Relaxed surfaces of SnAs (C2/m)

Miller indices refer to the conventional cell with roughly a = 24.4 Å, b = 4.0 Å, c = 10.3 Å, beta = 136.0°. A slab's termination, or an adsorbate's site, needn't be the most stable one. Unless it was free, the lattice is the bulk crystal's, which may come from another functional.

A (001) slab (12 As and 12 Sn atoms), relaxed in r2SCAN:
24
Lattice="4.0702 0 0 2.0351 12.0981 0 0 0 27.0482" pbc="T T F"
As 4.07 5.572 7.158
As 2.035 1.845 7.971
As 2.035 9.294 8.036
Sn 2.035 4.447 8.431
Sn 4.07 7.722 8.699
Sn 4.07 1.385 9.623
Sn 2.035 10.704 10.313
Sn 2.035 4.375 11.273
Sn 4.07 7.635 11.543
As 4.07 2.792 11.908
As 4.07 10.242 11.967
As 2.035 6.521 12.825
As 2.035 0.865 14.223
As 4.07 4.594 15.14
As 2.035 9.242 15.081
Sn 2.035 11.849 15.505
Sn 2.035 3.012 15.776
Sn 4.07 8.781 16.735
Sn 4.07 6.001 17.425
Sn 2.035 11.762 18.349
Sn 2.035 2.94 18.617
As 4.07 10.191 19.012
As 2.035 5.541 19.078
As 4.07 1.814 19.89
